Relaxed structures: Ge0.875Sn0.125/Si0.875Ge0.0625Sn0.0625 on Ge0.9Sn0.1(110)

Each layer is strained to the substrate's lattice, and an alloy is one quasirandom cell.

Bulk Si0.875Ge0.0625Sn0.0625, strained in its (110) plane (2 Ge, 28 Si and 2 Sn atoms), relaxed in r2SCAN+rVV10:
32
Lattice="8.1162 0 0 0 11.478 0 0 0 7.6677" pbc="T T T"
Si 0.012 0.022 0.984
Si 2.006 4.313 1.004
Si 6.114 4.342 0.982
Si 0.02 5.718 1.003
Si 4.042 5.672 1.002
Si 2.007 10.026 0.985
Si 6.104 10.137 1.087
Si 4.039 11.388 1.082
Si 0.015 1.484 2.871
Si 4.04 1.46 2.869
Si 2.024 2.838 2.875
Si 6.092 2.854 2.87
Si 0 7.195 2.872
Si 4.061 7.179 2.872
Si 2.011 8.544 2.852
Si 6.11 8.587 2.874
Si 2.006 4.314 4.746
Si 0.024 5.723 4.749
Si 4.038 5.677 4.749
Si 6.106 10.139 4.662
Si 4.068 11.414 4.668
Si 8.104 0.046 4.767
Si 6.113 4.34 4.769
Ge 2.007 10.034 4.769
Sn 4.063 1.476 6.714
Si 8.112 1.473 6.713
Si 1.913 2.954 6.709
Si 6.205 2.961 6.714
Si 0.112 7.082 6.714
Ge 3.945 7.087 6.713
Si 2.001 8.576 6.734
Sn 6.11 8.595 6.708

A superlattice of the two layers (60 Ge, 56 Si and 12 Sn atoms), relaxed in r2SCAN:
128
Lattice="8.1162 0 0 0 11.478 0 0 0 31.691" pbc="T T T"
Ge 0.004 0.045 1.007
Ge 1.993 4.288 0.995
Ge 6.12 4.325 0.986
Ge 4.046 5.692 1.034
Ge 0.01 5.767 1.005
Ge 1.992 9.98 0.997
Ge 6.112 10.092 1.108
Ge 4.039 11.385 1.143
Ge 2.03 2.789 2.923
Ge 4.068 1.452 3.035
Ge 8.098 1.459 3.03
Ge 6.077 2.898 3.007
Ge 4.089 7.174 3.033
Ge 8.076 7.175 3.02
Ge 2.015 8.526 2.98
Ge 6.094 8.655 3.066
Ge 8.033 5.699 4.968
Ge 6.064 10.176 5.009
Ge 8.052 0.113 5.094
Ge 4.121 0.162 5.105
Sn 2.047 4.246 5.056
Ge 6.054 4.279 5.08
Ge 4.122 5.804 5.097
Sn 2.053 10.069 5.087
Ge 4.085 1.446 7.214
Ge 8.086 1.44 7.19
Ge 2.026 2.81 7.243
Ge 6.085 2.902 7.175
Sn 0.054 7.087 7.152
Ge 4.023 7.104 7.192
Ge 2.123 8.609 7.24
Sn 6.014 8.733 7.16
Ge 0.001 0.011 9.225
Ge 4.062 0.025 9.247
Ge 2.041 4.261 9.239
Ge 6.074 4.282 9.222
Ge 4.063 5.703 9.224
Ge 2.046 10.052 9.224
Ge 8.112 5.632 9.292
Ge 6.079 10.14 9.306
Ge 4.068 1.46 11.222
Ge 8.105 1.462 11.225
Ge 2.042 2.793 11.174
Ge 6.069 2.881 11.237
Ge 4.087 7.176 11.225
Ge 8.085 7.169 11.21
Ge 2.028 8.538 11.17
Ge 6.086 8.646 11.227
Ge 8.035 5.734 13.194
Ge 6.077 10.154 13.18
Ge 4.124 0.131 13.263
Ge 8.056 0.111 13.286
Sn 2.039 4.258 13.297
Ge 6.066 4.289 13.288
Ge 4.124 5.808 13.293
Sn 2.046 10.046 13.301
Ge 4.094 1.421 15.378
Ge 8.083 1.418 15.398
Ge 6.088 2.917 15.387
Sn 0.047 7.08 15.403
Ge 4.031 7.088 15.403
Sn 6.013 8.755 15.362
Ge 2.03 2.807 15.478
Ge 2.125 8.613 15.476
Si 4.06 0.016 17.363
Si 2.048 4.275 17.414
Si 6.073 4.298 17.388
Si 4.058 5.667 17.368
Si 2.056 10.09 17.382
Si 0.009 11.459 17.372
Si 0.005 5.572 17.47
Si 6.076 10.183 17.459
Si 0.021 1.481 19.23
Si 4.043 1.473 19.224
Si 0.006 7.179 19.228
Si 4.06 7.18 19.228
Si 2.023 8.548 19.204
Si 6.102 8.572 19.204
Si 2.038 2.829 19.278
Si 6.084 2.83 19.26
Si 6.115 10.121 21
Si 4.07 11.384 20.993
Si 8.106 0.037 21.12
Si 2.003 4.319 21.124
Si 6.12 4.345 21.132
Si 0.027 5.736 21.125
Si 4.039 5.673 21.105
Ge 2.003 10.019 21.131
Sn 4.066 1.463 23.044
Si 8.111 1.467 23.067
Si 1.913 2.946 23.069
Si 6.206 2.955 23.068
Si 0.114 7.081 23.086
Ge 3.948 7.085 23.068
Si 2.001 8.57 23.098
Sn 6.113 8.592 23.061
Si 0.011 0.016 25.006
Si 2.007 4.305 25.026
Si 6.112 4.334 25.004
Si 0.019 5.708 25.029
Si 4.043 5.665 25.023
Si 2.009 10.024 25.007
Si 6.103 10.134 25.107
Si 4.04 11.386 25.099
Si 0.013 1.48 26.888
Si 4.041 1.457 26.892
Si 2.025 2.829 26.888
Si 6.091 2.848 26.889
Si 4.06 7.174 26.891
Si 8.114 7.19 26.89
Si 2.01 8.538 26.868
Si 6.107 8.583 26.895
Si 2.005 4.311 28.744
Si 6.104 10.14 28.683
Si 4.067 11.408 28.696
Si 8.101 0.037 28.779
Si 6.11 4.335 28.782
Si 0.022 5.708 28.754
Si 4.036 5.665 28.764
Ge 2.006 10.039 28.774
Sn 4.054 1.477 30.745
Si 8.112 1.485 30.703
Si 1.908 2.937 30.681
Si 6.202 2.933 30.705
Si 0.115 7.097 30.684
Ge 3.937 7.099 30.708
Si 1.997 8.561 30.71
Sn 6.109 8.569 30.706
